Relaxed structures from a DFT study of the Ta adatom on Si-terminated C40 TaSi2(10-10)

They can include metastable forms and reference structures, such as a clean host or a free molecule. Learned potentials proposed many of the starting structures, and made any amorphous part.

A slab (Si60Ta25), relaxed in r2SCAN with the first 36 atoms held:
85
Lattice="9.5532 -6.5569 0 9.5532 6.5569 0 0 0 24" pbc="T T F"
Si 2.388 1.093 6.5
Si 7.165 1.093 6.5
Si 11.941 1.093 6.5
Si 16.718 1.093 6.5
Si 6.03 -3.278 7.155
Si 10.806 -3.278 7.155
Si 3.523 -1.093 7.155
Si 8.3 -1.093 7.155
Si 13.076 -1.093 7.155
Si 6.03 3.279 7.155
Si 10.807 3.279 7.155
Si 8.3 5.464 7.155
Ta 9.553 -5.464 7.811
Ta 4.777 1.093 7.811
Ta 9.553 1.093 7.811
Ta 14.33 1.093 7.811
Si 8.3 -3.278 8.466
Si 13.076 -3.278 8.466
Si 6.03 -1.093 8.466
Si 10.806 -1.093 8.466
Si 15.583 -1.093 8.466
Si 8.3 3.279 8.466
Si 13.077 3.279 8.466
Si 10.806 5.464 8.466
Si 2.388 1.093 9.121
Si 7.165 1.093 9.121
Si 11.941 1.093 9.121
Si 16.718 1.093 9.121
Ta 5.971 -3.278 9.879
Ta 10.747 -3.278 9.879
Ta 3.583 -1.093 9.879
Ta 8.359 -1.093 9.879
Ta 13.136 -1.093 9.879
Ta 5.971 3.279 9.879
Ta 10.747 3.279 9.879
Ta 8.359 5.464 9.879
Si 9.557 1.101 10.538
Si 9.565 -5.468 10.585
Si 4.762 1.09 10.598
Si 14.322 1.101 10.554
Si 8.407 -3.289 11.272
Si 13.192 -3.283 11.307
Si 5.914 -1.109 11.309
Si 10.701 -1.075 11.276
Si 15.472 -1.09 11.292
Si 8.426 3.279 11.29
Si 13.183 3.287 11.308
Si 10.703 5.457 11.338
Ta 7.172 1.094 11.918
Ta 2.389 1.095 12.04
Ta 11.932 1.097 11.953
Ta 16.715 1.082 11.972
Si 10.674 -3.211 12.571
Si 8.432 -1.069 12.574
Si 13.188 -1.085 12.606
Si 5.91 3.27 12.605
Si 8.41 5.421 12.639
Si 5.864 -3.319 12.689
Si 3.675 -1.091 12.655
Si 10.706 3.288 12.769
Si 9.481 -5.543 13.095
Si 9.558 1.091 13.103
Si 14.326 1.057 13.128
Si 4.837 1.084 13.252
Ta 8.254 -3.257 13.926
Ta 13.159 -3.242 14.049
Ta 6.052 -1.114 13.984
Ta 10.77 -1.061 13.975
Ta 15.557 -1.095 13.998
Ta 8.277 3.195 13.99
Ta 13.112 3.193 13.987
Ta 10.805 5.561 14.063
Si 7.082 1.039 14.689
Si 11.841 1.13 14.743
Ta 10.529 -4.283 14.939
Si 3 0.9 14.909
Si 16.851 1.043 14.874
Si 5.876 3.075 15.184
Si 3.767 -1.252 15.342
Si 8.447 -1.115 15.348
Si 13.129 -0.954 15.318
Si 8.423 5.296 15.394
Si 9.509 1.052 15.603
Si 14.405 1.091 15.565
Si 9.576 -6.145 16.301

A slab (Si90Ta37), relaxed in r2SCAN with the first 54 atoms held:
127
Lattice="14.3298 0 0 4.7766 13.1139 0 0 0 24" pbc="T T F"
Si 2.388 1.093 6.5
Si 7.165 1.093 6.5
Si 11.941 1.093 6.5
Si 7.165 7.65 6.5
Si 11.941 7.65 6.5
Si 16.718 7.65 6.5
Si 1.253 3.278 7.155
Si 6.03 3.278 7.155
Si 10.806 3.278 7.155
Si 3.523 5.464 7.155
Si 8.3 5.464 7.155
Si 13.076 5.464 7.155
Si 6.03 9.835 7.155
Si 10.806 9.835 7.155
Si 15.583 9.835 7.155
Si 8.3 12.021 7.155
Si 13.076 12.021 7.155
Si 17.853 12.021 7.155
Ta 4.777 1.093 7.811
Ta 9.553 1.093 7.811
Ta 14.33 1.093 7.811
Ta 4.777 7.65 7.811
Ta 9.553 7.65 7.811
Ta 14.33 7.65 7.811
Si 3.523 3.278 8.466
Si 8.3 3.278 8.466
Si 13.076 3.278 8.466
Si 6.03 5.464 8.466
Si 10.806 5.464 8.466
Si 15.583 5.464 8.466
Si 8.3 9.835 8.466
Si 13.076 9.835 8.466
Si 17.853 9.835 8.466
Si 6.03 12.021 8.466
Si 10.806 12.021 8.466
Si 15.583 12.021 8.466
Si 2.388 1.093 9.121
Si 7.165 1.093 9.121
Si 11.941 1.093 9.121
Si 7.165 7.65 9.121
Si 11.941 7.65 9.121
Si 16.718 7.65 9.121
Ta 1.194 3.278 9.879
Ta 5.971 3.278 9.879
Ta 10.747 3.278 9.879
Ta 3.583 5.464 9.879
Ta 8.359 5.464 9.879
Ta 13.136 5.464 9.879
Ta 5.971 9.835 9.879
Ta 10.747 9.835 9.879
Ta 15.524 9.835 9.879
Ta 8.359 12.021 9.879
Ta 13.136 12.021 9.879
Ta 17.912 12.021 9.879
Si 4.783 1.091 10.552
Si 9.564 1.093 10.556
Si 14.332 1.09 10.567
Si 4.778 7.654 10.551
Si 9.556 7.651 10.552
Si 14.332 7.652 10.557
Si 3.644 3.283 11.303
Si 8.426 3.286 11.319
Si 13.174 3.276 11.302
Si 10.696 5.442 11.318
Si 5.925 5.451 11.308
Si 15.476 5.454 11.305
Si 3.633 9.841 11.305
Si 8.411 9.848 11.311
Si 13.188 9.843 11.31
Si 5.911 12.008 11.316
Si 10.697 12.006 11.314
Si 15.479 11.999 11.311
Ta 7.158 7.661 11.945
Ta 11.931 7.654 11.943
Ta 2.382 1.089 11.954
Ta 7.15 1.099 11.951
Ta 11.93 1.09 11.98
Ta 16.712 7.654 11.959
Si 15.457 3.259 12.627
Si 3.654 5.47 12.592
Si 8.421 5.476 12.599
Si 13.198 5.467 12.601
Si 8.424 12.032 12.605
Si 13.193 12.031 12.596
Si 17.976 12.019 12.616
Si 5.934 3.273 12.738
Si 5.912 9.827 12.741
Si 10.698 9.828 12.741
Si 15.458 9.816 12.725
Si 10.699 3.263 12.765
Si 4.769 1.117 13.13
Si 9.535 1.093 13.128
Si 4.766 7.646 13.129
Si 14.312 7.638 13.148
Si 9.537 7.659 13.126
Si 14.313 1.087 13.211
Ta 3.537 3.297 14.007
Ta 8.345 3.262 14.012
Ta 13.162 3.278 14.026
Ta 15.57 5.423 14.01
Ta 6.019 5.518 13.977
Ta 10.773 5.526 13.986
Ta 8.335 9.818 14.002
Ta 13.108 9.819 14.003
Ta 17.863 9.8 13.991
Ta 15.531 12.049 13.966
Ta 5.995 12.082 14.026
Ta 10.778 12.083 13.983
Si 7.115 1.141 14.733
Si 2.316 1.153 14.713
Si 7.118 7.69 14.711
Si 11.874 7.7 14.697
Si 16.64 7.664 14.732
Si 12.016 1.034 14.769
Si 8.412 5.52 15.31
Si 3.71 5.572 15.305
Si 13.125 5.568 15.324
Si 8.419 12.064 15.301
Si 13.185 12.067 15.302
Si 17.971 11.945 15.409
Si 15.428 3.249 15.531
Si 4.762 1.095 15.627
Si 9.6 1.064 15.581
Si 4.779 7.717 15.614
Si 9.536 7.668 15.62
Si 14.311 7.664 15.643
Ta 14.326 1.057 15.83

A slab (Si90Ta37), relaxed in r2SCAN with the first 54 atoms held:
127
Lattice="14.3298 0 0 4.7766 13.1139 0 0 0 24" pbc="T T F"
Si 2.388 1.093 6.5
Si 7.165 1.093 6.5
Si 11.941 1.093 6.5
Si 7.165 7.65 6.5
Si 11.941 7.65 6.5
Si 16.718 7.65 6.5
Si 1.253 3.278 7.155
Si 6.03 3.278 7.155
Si 10.806 3.278 7.155
Si 3.523 5.464 7.155
Si 8.3 5.464 7.155
Si 13.076 5.464 7.155
Si 6.03 9.835 7.155
Si 10.806 9.835 7.155
Si 15.583 9.835 7.155
Si 8.3 12.021 7.155
Si 13.076 12.021 7.155
Si 17.853 12.021 7.155
Ta 4.777 1.093 7.811
Ta 9.553 1.093 7.811
Ta 14.33 1.093 7.811
Ta 4.777 7.65 7.811
Ta 9.553 7.65 7.811
Ta 14.33 7.65 7.811
Si 3.523 3.278 8.466
Si 8.3 3.278 8.466
Si 13.076 3.278 8.466
Si 6.03 5.464 8.466
Si 10.806 5.464 8.466
Si 15.583 5.464 8.466
Si 8.3 9.835 8.466
Si 13.076 9.835 8.466
Si 17.853 9.835 8.466
Si 6.03 12.021 8.466
Si 10.806 12.021 8.466
Si 15.583 12.021 8.466
Si 2.388 1.093 9.121
Si 7.165 1.093 9.121
Si 11.941 1.093 9.121
Si 7.165 7.65 9.121
Si 11.941 7.65 9.121
Si 16.718 7.65 9.121
Ta 1.194 3.278 9.879
Ta 5.971 3.278 9.879
Ta 10.747 3.278 9.879
Ta 3.583 5.464 9.879
Ta 8.359 5.464 9.879
Ta 13.136 5.464 9.879
Ta 5.971 9.835 9.879
Ta 10.747 9.835 9.879
Ta 15.524 9.835 9.879
Ta 8.359 12.021 9.879
Ta 13.136 12.021 9.879
Ta 17.912 12.021 9.879
Si 9.554 7.652 10.546
Si 4.781 1.087 10.572
Si 9.566 1.09 10.562
Si 14.342 1.092 10.594
Si 4.776 7.653 10.554
Si 14.329 7.652 10.551
Si 3.639 3.271 11.259
Si 8.421 3.28 11.305
Si 13.18 3.28 11.313
Si 5.915 5.447 11.309
Si 10.694 5.444 11.31
Si 15.46 5.46 11.303
Si 3.637 9.844 11.307
Si 8.41 9.839 11.312
Si 13.185 9.844 11.306
Si 5.935 12.005 11.325
Si 10.69 12.001 11.322
Si 15.483 12.008 11.308
Ta 7.151 7.645 11.942
Ta 11.926 7.657 11.936
Ta 2.385 1.106 11.998
Ta 7.164 1.086 11.951
Ta 11.944 1.089 11.988
Ta 16.703 7.671 11.952
Si 3.631 5.489 12.573
Si 8.422 5.468 12.592
Si 13.189 5.476 12.589
Si 8.404 12.022 12.634
Si 13.207 12.025 12.593
Si 17.999 12.027 12.625
Si 5.946 3.254 12.703
Si 10.696 3.262 12.747
Si 15.472 3.282 12.698
Si 5.908 9.812 12.75
Si 10.678 9.819 12.735
Si 15.456 9.834 12.733
Si 9.543 1.093 13.148
Si 4.76 7.626 13.141
Si 9.533 7.633 13.121
Si 14.302 7.654 13.141
Si 4.724 1.084 13.181
Si 14.382 1.106 13.225
Ta 3.592 3.351 13.898
Ta 8.329 3.262 13.997
Ta 13.112 3.29 14.014
Ta 5.989 5.485 13.977
Ta 10.778 5.507 13.978
Ta 15.53 5.477 14.017
Ta 8.319 9.773 13.989
Ta 13.091 9.817 13.999
Ta 17.861 9.773 13.986
Ta 5.997 12.041 14.024
Ta 10.805 12.05 14.004
Ta 15.556 12.072 13.984
Si 7.138 1.124 14.723
Si 7.1 7.658 14.715
Si 11.86 7.692 14.696
Si 16.638 7.655 14.715
Si 11.941 1.112 14.771
Ta 2.386 1.31 15.249
Si 8.401 5.505 15.301
Si 13.141 5.545 15.297
Si 17.888 11.946 15.33
Si 8.335 11.996 15.268
Si 13.202 12.066 15.307
Si 3.62 5.513 15.39
Si 9.572 1.088 15.639
Si 4.767 7.673 15.634
Si 9.525 7.653 15.608
Si 14.29 7.681 15.631
Si 14.268 0.839 15.726
Si 4.865 0.902 15.665
Si 1.997 3.811 15.951

A slab (Si90Ta37), relaxed in r2SCAN with the first 54 atoms held:
127
Lattice="14.3298 0 0 4.7766 13.1139 0 0 0 24" pbc="T T F"
Si 2.388 1.093 6.5
Si 7.165 1.093 6.5
Si 11.941 1.093 6.5
Si 7.165 7.65 6.5
Si 11.941 7.65 6.5
Si 16.718 7.65 6.5
Si 1.253 3.278 7.155
Si 6.03 3.278 7.155
Si 10.806 3.278 7.155
Si 3.523 5.464 7.155
Si 8.3 5.464 7.155
Si 13.076 5.464 7.155
Si 6.03 9.835 7.155
Si 10.806 9.835 7.155
Si 15.583 9.835 7.155
Si 8.3 12.021 7.155
Si 13.076 12.021 7.155
Si 17.853 12.021 7.155
Ta 4.777 1.093 7.811
Ta 9.553 1.093 7.811
Ta 14.33 1.093 7.811
Ta 4.777 7.65 7.811
Ta 9.553 7.65 7.811
Ta 14.33 7.65 7.811
Si 3.523 3.278 8.466
Si 8.3 3.278 8.466
Si 13.076 3.278 8.466
Si 6.03 5.464 8.466
Si 10.806 5.464 8.466
Si 15.583 5.464 8.466
Si 8.3 9.835 8.466
Si 13.076 9.835 8.466
Si 17.853 9.835 8.466
Si 6.03 12.021 8.466
Si 10.806 12.021 8.466
Si 15.583 12.021 8.466
Si 2.388 1.093 9.121
Si 7.165 1.093 9.121
Si 11.941 1.093 9.121
Si 7.165 7.65 9.121
Si 11.941 7.65 9.121
Si 16.718 7.65 9.121
Ta 1.194 3.278 9.879
Ta 5.971 3.278 9.879
Ta 10.747 3.278 9.879
Ta 3.583 5.464 9.879
Ta 8.359 5.464 9.879
Ta 13.136 5.464 9.879
Ta 5.971 9.835 9.879
Ta 10.747 9.835 9.879
Ta 15.524 9.835 9.879
Ta 8.359 12.021 9.879
Ta 13.136 12.021 9.879
Ta 17.912 12.021 9.879
Si 9.563 1.091 10.546
Si 14.35 1.085 10.543
Si 14.327 7.656 10.546
Si 4.782 1.09 10.595
Si 4.771 7.658 10.573
Si 9.549 7.651 10.556
Si 3.626 3.274 11.284
Si 8.43 3.282 11.306
Si 13.211 3.284 11.315
Si 10.694 5.443 11.322
Si 15.466 5.449 11.284
Si 5.912 5.467 11.305
Si 3.64 9.85 11.322
Si 8.404 9.835 11.318
Si 13.185 9.846 11.307
Si 5.928 12 11.32
Si 10.698 12.003 11.329
Si 15.478 12.005 11.308
Ta 7.169 1.095 11.938
Ta 11.931 1.089 11.935
Ta 11.928 7.654 11.94
Ta 16.706 7.67 11.946
Ta 2.395 1.082 11.961
Ta 7.149 7.65 11.966
Si 5.915 3.262 12.598
Si 3.623 5.478 12.611
Si 8.408 5.455 12.622
Si 13.193 5.471 12.613
Si 8.441 12.022 12.618
Si 13.207 12.031 12.604
Si 17.983 12.04 12.611
Si 15.492 3.263 12.726
Si 10.681 9.799 12.746
Si 15.48 9.844 12.736
Si 10.731 3.268 12.759
Si 5.915 9.825 12.775
Si 9.552 1.112 13.114
Si 14.318 1.095 13.079
Si 9.535 7.627 13.139
Si 14.3 7.698 13.098
Si 4.745 7.636 13.164
Si 4.782 1.068 13.307
Ta 15.521 5.569 13.932
Ta 8.29 3.249 14.021
Ta 3.58 3.299 14.009
Ta 5.977 5.439 14.023
Ta 10.802 5.513 14.005
Ta 8.305 9.778 14.006
Ta 13.104 9.817 14.009
Ta 17.887 9.842 14.015
Ta 10.805 12.013 14.002
Ta 6.008 12.112 13.995
Ta 15.569 12.092 13.984
Ta 13.203 3.236 14.05
Si 7.096 1.062 14.688
Si 11.901 1.145 14.729
Si 11.878 7.697 14.708
Si 16.655 7.706 14.713
Si 2.469 1.13 14.796
Si 7.073 7.648 14.763
Si 5.847 3.075 15.172
Si 8.456 12.056 15.193
Si 8.475 5.548 15.305
Si 13.226 12.028 15.343
Si 17.96 12.1 15.329
Si 13.258 5.503 15.383
Si 14.386 1.164 15.543
Si 9.536 1.082 15.603
Ta 1.345 3.523 15.641
Si 3.333 5.447 15.57
Si 9.545 7.706 15.628
Si 14.319 7.695 15.574
Si 4.709 7.517 15.656

A slab (Si90Ta37), relaxed in r2SCAN with the first 54 atoms held:
127
Lattice="14.3298 0 0 4.7766 13.1139 0 0 0 24" pbc="T T F"
Si 2.388 1.093 6.5
Si 7.165 1.093 6.5
Si 11.941 1.093 6.5
Si 7.165 7.65 6.5
Si 11.941 7.65 6.5
Si 16.718 7.65 6.5
Si 1.253 3.278 7.155
Si 6.03 3.278 7.155
Si 10.806 3.278 7.155
Si 3.523 5.464 7.155
Si 8.3 5.464 7.155
Si 13.076 5.464 7.155
Si 6.03 9.835 7.155
Si 10.806 9.835 7.155
Si 15.583 9.835 7.155
Si 8.3 12.021 7.155
Si 13.076 12.021 7.155
Si 17.853 12.021 7.155
Ta 4.777 1.093 7.811
Ta 9.553 1.093 7.811
Ta 14.33 1.093 7.811
Ta 4.777 7.65 7.811
Ta 9.553 7.65 7.811
Ta 14.33 7.65 7.811
Si 3.523 3.278 8.466
Si 8.3 3.278 8.466
Si 13.076 3.278 8.466
Si 6.03 5.464 8.466
Si 10.806 5.464 8.466
Si 15.583 5.464 8.466
Si 8.3 9.835 8.466
Si 13.076 9.835 8.466
Si 17.853 9.835 8.466
Si 6.03 12.021 8.466
Si 10.806 12.021 8.466
Si 15.583 12.021 8.466
Si 2.388 1.093 9.121
Si 7.165 1.093 9.121
Si 11.941 1.093 9.121
Si 7.165 7.65 9.121
Si 11.941 7.65 9.121
Si 16.718 7.65 9.121
Ta 1.194 3.278 9.879
Ta 5.971 3.278 9.879
Ta 10.747 3.278 9.879
Ta 3.583 5.464 9.879
Ta 8.359 5.464 9.879
Ta 13.136 5.464 9.879
Ta 5.971 9.835 9.879
Ta 10.747 9.835 9.879
Ta 15.524 9.835 9.879
Ta 8.359 12.021 9.879
Ta 13.136 12.021 9.879
Ta 17.912 12.021 9.879
Si 4.786 1.09 10.547
Si 14.339 1.09 10.543
Si 9.561 1.092 10.55
Si 4.773 7.654 10.571
Si 9.554 7.651 10.56
Si 14.329 7.654 10.552
Si 3.635 3.286 11.286
Si 8.428 3.287 11.318
Si 13.199 3.286 11.315
Si 5.916 5.45 11.322
Si 10.696 5.441 11.323
Si 15.471 5.45 11.287
Si 3.637 9.847 11.315
Si 8.407 9.837 11.315
Si 13.183 9.845 11.309
Si 5.924 12.003 11.317
Si 10.698 11.999 11.316
Si 15.475 12.004 11.309
Ta 2.39 1.098 11.946
Ta 7.161 1.093 11.944
Ta 11.929 1.089 11.937
Ta 16.708 7.672 11.946
Ta 7.144 7.654 11.971
Ta 11.923 7.651 11.957
Si 3.624 5.467 12.605
Si 8.417 5.472 12.611
Si 13.2 5.47 12.614
Si 8.419 12.018 12.607
Si 13.205 12.032 12.597
Si 17.978 12.036 12.607
Si 5.952 3.268 12.722
Si 15.489 3.266 12.726
Si 15.475 9.839 12.738
Si 10.711 3.269 12.759
Si 5.906 9.825 12.77
Si 10.684 9.817 12.75
Si 4.781 1.078 13.126
Si 9.545 1.099 13.124
Si 14.309 1.09 13.083
Si 9.53 7.645 13.146
Si 14.302 7.696 13.113
Si 4.741 7.641 13.163
Ta 15.54 5.557 13.945
Ta 3.573 3.24 13.994
Ta 8.339 3.256 14.003
Ta 5.957 5.485 14.012
Ta 10.791 5.521 14.007
Ta 8.317 9.803 14.017
Ta 13.099 9.827 14.007
Ta 17.881 9.841 14.014
Ta 6.002 12.094 14
Ta 10.789 12.067 13.986
Ta 15.572 12.076 13.986
Ta 13.192 3.24 14.051
Si 7.124 1.129 14.708
Si 11.897 1.135 14.721
Si 2.331 1.152 14.708
Si 7.084 7.665 14.745
Si 11.877 7.701 14.724
Si 16.669 7.699 14.723
Si 8.401 5.504 15.303
Si 8.414 12.058 15.313
Si 13.199 12.073 15.308
Si 17.956 12.094 15.338
Si 13.257 5.511 15.376
Si 3.465 5.386 15.493
Si 4.792 1.07 15.626
Si 9.556 1.103 15.611
Si 14.331 1.183 15.584
Ta 1.34 3.505 15.632
Si 9.53 7.654 15.63
Si 14.331 7.694 15.592
Si 4.726 7.55 15.659

A slab (Si90Ta37), relaxed in r2SCAN with the first 54 atoms held:
127
Lattice="14.3298 0 0 4.7766 13.1139 0 0 0 24" pbc="T T F"
Si 2.388 1.093 6.5
Si 7.165 1.093 6.5
Si 11.941 1.093 6.5
Si 7.165 7.65 6.5
Si 11.941 7.65 6.5
Si 16.718 7.65 6.5
Si 1.253 3.278 7.155
Si 6.03 3.278 7.155
Si 10.806 3.278 7.155
Si 3.523 5.464 7.155
Si 8.3 5.464 7.155
Si 13.076 5.464 7.155
Si 6.03 9.835 7.155
Si 10.806 9.835 7.155
Si 15.583 9.835 7.155
Si 8.3 12.021 7.155
Si 13.076 12.021 7.155
Si 17.853 12.021 7.155
Ta 4.777 1.093 7.811
Ta 9.553 1.093 7.811
Ta 14.33 1.093 7.811
Ta 4.777 7.65 7.811
Ta 9.553 7.65 7.811
Ta 14.33 7.65 7.811
Si 3.523 3.278 8.466
Si 8.3 3.278 8.466
Si 13.076 3.278 8.466
Si 6.03 5.464 8.466
Si 10.806 5.464 8.466
Si 15.583 5.464 8.466
Si 8.3 9.835 8.466
Si 13.076 9.835 8.466
Si 17.853 9.835 8.466
Si 6.03 12.021 8.466
Si 10.806 12.021 8.466
Si 15.583 12.021 8.466
Si 2.388 1.093 9.121
Si 7.165 1.093 9.121
Si 11.941 1.093 9.121
Si 7.165 7.65 9.121
Si 11.941 7.65 9.121
Si 16.718 7.65 9.121
Ta 1.194 3.278 9.879
Ta 5.971 3.278 9.879
Ta 10.747 3.278 9.879
Ta 3.583 5.464 9.879
Ta 8.359 5.464 9.879
Ta 13.136 5.464 9.879
Ta 5.971 9.835 9.879
Ta 10.747 9.835 9.879
Ta 15.524 9.835 9.879
Ta 8.359 12.021 9.879
Ta 13.136 12.021 9.879
Ta 17.912 12.021 9.879
Si 9.562 1.093 10.547
Si 9.552 7.654 10.544
Si 14.323 7.661 10.548
Si 4.764 1.089 10.605
Si 14.342 1.089 10.607
Si 4.784 7.651 10.553
Si 3.639 3.275 11.299
Si 8.416 3.283 11.304
Si 13.168 3.275 11.294
Si 5.919 5.449 11.299
Si 10.692 5.45 11.301
Si 15.471 5.486 11.292
Si 3.645 9.837 11.295
Si 8.406 9.843 11.306
Si 13.188 9.843 11.303
Si 5.934 12.011 11.35
Si 10.697 11.997 11.321
Si 15.476 12.003 11.303
Ta 7.178 1.086 11.905
Ta 11.929 7.656 11.931
Ta 11.928 1.088 11.994
Ta 7.151 7.65 11.952
Ta 16.714 7.662 11.952
Ta 2.378 1.1 12.077
Si 15.423 3.344 12.577
Si 3.639 5.475 12.576
Si 8.428 5.465 12.588
Si 13.185 5.489 12.584
Si 13.195 12.026 12.59
Si 17.975 12 12.63
Si 5.954 3.251 12.718
Si 10.646 3.268 12.718
Si 10.685 9.805 12.731
Si 15.457 9.818 12.71
Si 8.451 12.022 12.674
Si 5.905 9.849 12.77
Si 9.519 1.084 13.141
Si 4.77 7.633 13.137
Si 9.543 7.624 13.106
Si 14.308 7.64 13.142
Si 14.253 1.045 13.165
Si 4.861 1.111 13.217
Ta 3.602 3.34 13.981
Ta 8.306 3.251 14.002
Ta 13.04 3.309 13.966
Ta 6.018 5.48 13.959
Ta 10.773 5.516 13.974
Ta 15.557 5.466 14.03
Ta 8.317 9.74 13.981
Ta 13.104 9.813 13.992
Ta 17.852 9.767 13.969
Ta 10.831 12.023 14.009
Ta 15.538 12.043 13.958
Ta 6.007 12.127 14.069
Si 7.046 1.126 14.685
Si 7.098 7.641 14.726
Si 11.88 7.69 14.697
Si 16.641 7.663 14.697
Si 3.081 0.866 14.846
Si 11.892 1.082 14.796
Ta 1.145 2.361 15.018
Si 8.408 5.505 15.299
Si 13.137 5.532 15.286
Si 13.202 12.066 15.283
Si 3.728 5.611 15.381
Si 8.533 11.815 15.37
Si 17.854 11.846 15.399
Si 9.547 1.082 15.598
Si 14.31 7.644 15.636
Si 9.535 7.65 15.588
Si 4.786 7.771 15.63
Si 14.081 0.621 16.075
Si 2.225 4.202 16.293

A slab (Si90Ta37), relaxed in r2SCAN with the first 54 atoms held:
127
Lattice="14.3298 0 0 4.7766 13.1139 0 0 0 24" pbc="T T F"
Si 2.388 1.093 6.5
Si 7.165 1.093 6.5
Si 11.941 1.093 6.5
Si 7.165 7.65 6.5
Si 11.941 7.65 6.5
Si 16.718 7.65 6.5
Si 1.253 3.278 7.155
Si 6.03 3.278 7.155
Si 10.806 3.278 7.155
Si 3.523 5.464 7.155
Si 8.3 5.464 7.155
Si 13.076 5.464 7.155
Si 6.03 9.835 7.155
Si 10.806 9.835 7.155
Si 15.583 9.835 7.155
Si 8.3 12.021 7.155
Si 13.076 12.021 7.155
Si 17.853 12.021 7.155
Ta 4.777 1.093 7.811
Ta 9.553 1.093 7.811
Ta 14.33 1.093 7.811
Ta 4.777 7.65 7.811
Ta 9.553 7.65 7.811
Ta 14.33 7.65 7.811
Si 3.523 3.278 8.466
Si 8.3 3.278 8.466
Si 13.076 3.278 8.466
Si 6.03 5.464 8.466
Si 10.806 5.464 8.466
Si 15.583 5.464 8.466
Si 8.3 9.835 8.466
Si 13.076 9.835 8.466
Si 17.853 9.835 8.466
Si 6.03 12.021 8.466
Si 10.806 12.021 8.466
Si 15.583 12.021 8.466
Si 2.388 1.093 9.121
Si 7.165 1.093 9.121
Si 11.941 1.093 9.121
Si 7.165 7.65 9.121
Si 11.941 7.65 9.121
Si 16.718 7.65 9.121
Ta 1.194 3.278 9.879
Ta 5.971 3.278 9.879
Ta 10.747 3.278 9.879
Ta 3.583 5.464 9.879
Ta 8.359 5.464 9.879
Ta 13.136 5.464 9.879
Ta 5.971 9.835 9.879
Ta 10.747 9.835 9.879
Ta 15.524 9.835 9.879
Ta 8.359 12.021 9.879
Ta 13.136 12.021 9.879
Ta 17.912 12.021 9.879
Si 9.555 7.65 10.538
Si 4.776 7.654 10.542
Si 14.328 7.657 10.548
Si 4.78 1.088 10.582
Si 9.562 1.091 10.559
Si 14.343 1.089 10.566
Si 3.643 3.289 11.303
Si 8.424 3.276 11.312
Si 13.184 3.279 11.313
Si 5.921 5.45 11.302
Si 10.694 5.44 11.313
Si 15.466 5.472 11.295
Si 3.641 9.846 11.303
Si 8.409 9.835 11.303
Si 13.185 9.844 11.306
Si 5.93 11.996 11.338
Si 10.689 12.004 11.318
Si 15.481 12.008 11.306
Ta 7.156 7.639 11.925
Ta 11.934 7.647 11.928
Ta 16.701 7.678 11.95
Ta 2.401 1.087 11.953
Ta 7.147 1.096 11.971
Ta 11.939 1.086 11.958
Si 15.488 3.274 12.643
Si 3.636 5.518 12.564
Si 8.409 5.458 12.598
Si 13.201 5.471 12.602
Si 13.211 12.032 12.588
Si 17.985 12.034 12.618
Si 5.907 3.273 12.724
Si 5.925 9.793 12.73
Si 10.681 9.805 12.713
Si 15.464 9.845 12.74
Si 8.405 12.006 12.674
Si 10.693 3.265 12.751
Si 9.544 1.103 13.14
Si 9.541 7.617 13.096
Si 4.76 7.655 13.12
Si 14.298 7.663 13.13
Si 4.726 1.118 13.216
Si 14.387 1.094 13.152
Ta 8.316 3.249 14.002
Ta 3.53 3.459 14.01
Ta 5.986 5.511 13.966
Ta 10.761 5.517 13.982
Ta 15.563 5.504 13.992
Ta 8.335 9.716 13.973
Ta 13.089 9.829 13.994
Ta 17.875 9.792 13.98
Ta 10.825 12.022 13.992
Ta 15.562 12.094 13.989
Ta 13.17 3.283 14.051
Ta 5.967 11.995 14.055
Si 7.098 7.652 14.716
Si 11.851 7.708 14.683
Si 16.604 7.723 14.734
Si 7.15 1.095 14.75
Si 11.95 1.132 14.759
Ta 2.556 1.079 14.898
Si 1.187 3.204 15.241
Si 8.395 5.498 15.31
Si 13.107 5.59 15.311
Si 3.674 5.689 15.32
Si 8.4 11.811 15.332
Si 17.887 11.994 15.316
Si 13.22 12.069 15.306
Si 14.378 0.96 15.63
Si 9.568 1.101 15.636
Si 9.515 7.641 15.585
Si 14.282 7.691 15.625
Si 4.772 7.792 15.608
Si 4.924 0.732 15.732
